Relaxed structures from a DFT study of Sn on Ga's site next to a vacancy of Ga in GaAs (F-43m)

They can include metastable forms, forms that only their symmetry keeps from distorting, and reference structures, such as a clean host or a free molecule. Many lattices were held, and may come from another functional. Learned potentials proposed many of the starting structures, and made any amorphous part.

A supercell with the defect (108 As, 106 Ga and 1 Sn atoms, charge -2), relaxed in r2SCAN:
215
Lattice="0 0 -17.0037 17.0042 0 0 0 -17.0043 0" pbc="T T T"
Ga 8.494 -14.176 -16.998
Ga 14.147 -14.147 -16.984
Ga 14.175 -8.495 -16.998
Ga 0.075 -5.608 -16.91
Ga 5.607 -0.076 -16.91
As 1.565 -4.1 -15.744
As 4.099 -1.566 -15.745
As 7.081 -15.593 -15.593
As 12.748 -15.59 -15.586
As 4.258 -12.75 -15.587
As 9.917 -12.751 -15.588
As 15.59 -12.748 -15.586
As 1.419 -9.909 -15.59
As 7.08 -9.909 -15.588
As 12.751 -9.917 -15.588
As 9.909 -7.08 -15.588
As 15.592 -7.082 -15.592
As 4.24 -7.042 -15.598
As 12.751 -4.258 -15.587
As 7.042 -4.24 -15.598
As 9.909 -1.419 -15.59
As 1.506 -15.551 -15.508
As 15.551 -1.506 -15.507
Ga 14.163 -17.001 -14.159
Ga 5.675 -14.181 -14.169
Ga 11.331 -14.168 -14.167
Ga 17.001 -14.163 -14.159
Ga 2.834 -11.33 -14.177
Ga 8.496 -11.33 -14.174
Ga 14.168 -11.331 -14.167
Ga -0.001 -8.491 -14.167
Ga 5.644 -8.471 -14.196
Ga 11.33 -8.496 -14.174
Ga 14.18 -5.675 -14.169
Ga 2.748 -5.595 -14.243
Ga 8.471 -5.644 -14.196
Ga 0.1 -2.967 -14.2
Ga 11.33 -2.834 -14.177
Ga 5.594 -2.748 -14.244
Ga 2.966 -0.101 -14.201
Ga 8.49 0.001 -14.167
As 9.918 -15.588 -12.752
As 12.753 -12.753 -12.752
As 7.085 -12.75 -12.754
As 4.251 -9.911 -12.76
As 9.916 -9.916 -12.755
As 15.588 -9.919 -12.752
As 1.423 -7.076 -12.762
As 7.077 -7.077 -12.762
As 12.749 -7.085 -12.754
As 9.911 -4.251 -12.76
As 4.243 -4.243 -12.794
As 1.425 -1.425 -12.778
As 7.076 -1.423 -12.763
As 4.255 -15.588 -12.749
As 15.592 -15.592 -12.749
As 1.42 -12.749 -12.749
As 15.588 -4.256 -12.748
As 12.749 -1.42 -12.749
Ga 5.646 -5.646 -11.365
Ga 2.841 -2.841 -11.361
Ga 0.024 -0.024 -11.351
Ga 2.841 -14.177 -11.338
Ga 8.5 -14.17 -11.337
Ga 14.172 -14.172 -11.335
Ga 0.002 -11.332 -11.334
Ga 5.664 -11.331 -11.342
Ga 11.333 -11.333 -11.338
Ga 2.827 -8.493 -11.345
Ga 8.493 -8.493 -11.345
Ga 14.17 -8.5 -11.337
Ga 0.001 -5.677 -11.34
Ga 11.331 -5.664 -11.342
Ga 8.493 -2.827 -11.346
Ga 14.177 -2.841 -11.338
Ga 5.677 -0.001 -11.34
Ga 11.332 -0.002 -11.334
As 1.418 -15.591 -9.922
As 7.087 -15.586 -9.916
As 12.754 -15.589 -9.918
As 4.252 -12.752 -9.92
As 9.919 -12.752 -9.919
As 15.589 -12.754 -9.918
As 1.419 -9.918 -9.918
As 7.084 -9.917 -9.922
As 12.752 -9.919 -9.919
As 4.251 -7.081 -9.927
As 9.917 -7.084 -9.922
As 15.586 -7.087 -9.916
As 1.419 -4.251 -9.924
As 7.081 -4.251 -9.927
As 12.751 -4.252 -9.919
As 4.251 -1.419 -9.924
As 9.918 -1.419 -9.918
As 15.591 -1.418 -9.922
Ga 0.005 -14.175 -8.502
Ga 5.666 -14.173 -8.5
Ga 11.335 -14.172 -8.502
Ga 2.835 -11.337 -8.501
Ga 8.499 -11.335 -8.503
Ga 14.172 -11.335 -8.502
Ga 0.004 -8.5 -8.501
Ga 5.664 -8.497 -8.507
Ga 11.335 -8.499 -8.503
Ga 2.836 -5.665 -8.504
Ga 8.497 -5.664 -8.507
Ga 14.173 -5.666 -8.5
Ga 0.007 -2.837 -8.502
Ga 5.665 -2.836 -8.504
Ga 11.337 -2.835 -8.501
Ga 2.837 -0.007 -8.502
Ga 8.499 -0.004 -8.501
Ga 14.175 -0.005 -8.502
As 4.253 -15.591 -7.083
As 9.917 -15.588 -7.085
As 15.59 -15.59 -7.085
As 1.42 -12.757 -7.082
As 7.085 -12.754 -7.084
As 12.753 -12.753 -7.085
As 4.252 -9.92 -7.087
As 9.919 -9.919 -7.086
As 15.588 -9.917 -7.085
As 1.418 -7.085 -7.085
As 7.085 -7.085 -7.089
As 12.754 -7.085 -7.084
As 4.252 -4.252 -7.083
As 9.92 -4.252 -7.087
As 15.591 -4.253 -7.083
As 1.421 -1.421 -7.082
As 7.085 -1.418 -7.085
As 12.757 -1.42 -7.082
Ga 2.835 -14.181 -5.659
Ga 8.496 -14.176 -5.663
Ga 14.174 -14.174 -5.672
Ga 0.007 -11.329 -5.669
Ga 5.666 -11.337 -5.665
Ga 11.336 -11.336 -5.666
Ga 2.842 -8.496 -5.664
Ga 8.501 -8.501 -5.668
Ga 14.176 -8.496 -5.663
Ga 0.018 -5.658 -5.655
Ga 5.671 -5.671 -5.66
Ga 11.337 -5.666 -5.665
Ga 8.496 -2.842 -5.664
Ga 14.181 -2.835 -5.659
Ga 0.004 -0.003 -5.662
Ga 5.658 -0.018 -5.655
Ga 11.329 -0.007 -5.669
Ga 2.838 -2.838 -5.646
As 12.746 -15.587 -4.259
As 9.918 -12.754 -4.251
As 15.587 -12.746 -4.259
As 7.085 -9.92 -4.252
As 12.754 -9.918 -4.251
As 9.92 -7.085 -4.252
As 1.432 -15.609 -4.24
As 7.082 -15.592 -4.248
As 4.253 -12.758 -4.247
As 1.418 -9.914 -4.248
As 4.248 -7.082 -4.25
As 15.592 -7.082 -4.248
As 1.43 -4.263 -4.237
As 12.758 -4.253 -4.247
As 7.082 -4.248 -4.25
As 4.263 -1.43 -4.237
As 9.914 -1.418 -4.248
As 15.609 -1.432 -4.239
Ga 0.027 -14.153 -2.866
Ga 14.154 -0.026 -2.866
Ga 5.653 -14.193 -2.818
Ga 11.33 -14.176 -2.831
Ga 2.841 -11.33 -2.833
Ga 8.498 -11.338 -2.833
Ga 14.176 -11.33 -2.831
Ga 0.023 -8.476 -2.815
Ga 5.671 -8.49 -2.837
Ga 11.338 -8.498 -2.832
Ga 8.49 -5.671 -2.837
Ga 14.193 -5.653 -2.818
Ga 2.925 -5.607 -2.772
Ga 5.607 -2.925 -2.772
Ga 0.079 -2.793 -2.787
Ga 11.33 -2.841 -2.833
Ga 2.793 -0.079 -2.787
Ga 8.476 -0.023 -2.815
As 15.523 -15.523 -1.481
As 4.258 -15.629 -1.412
As 9.912 -15.591 -1.418
As 1.421 -12.752 -1.415
As 7.082 -12.757 -1.418
As 12.745 -12.745 -1.42
As 4.25 -9.91 -1.416
As 9.914 -9.914 -1.418
As 15.591 -9.912 -1.419
As 7.07 -7.07 -1.412
As 12.757 -7.082 -1.418
As 1.423 -7.047 -1.415
As 9.91 -4.25 -1.416
As 15.629 -4.257 -1.412
As 7.048 -1.424 -1.415
As 12.753 -1.421 -1.415
As 4.095 -4.094 -1.292
As 1.701 -1.7 -1.308
Ga 5.585 -5.585 -0.088
Sn 0.092 -0.092 -0.081
Ga 2.87 -14.174 -0.024
Ga 0.007 -11.326 -0.001
Ga 5.668 -11.329 -0.003
Ga 11.328 -11.328 0.001
Ga 2.835 -8.467 -0.004
Ga 8.487 -8.487 -0.01
Ga 11.329 -5.668 -0.003
Ga 14.175 -2.87 -0.023
Ga 8.467 -2.835 -0.004
Ga 11.326 -0.007 -0.001
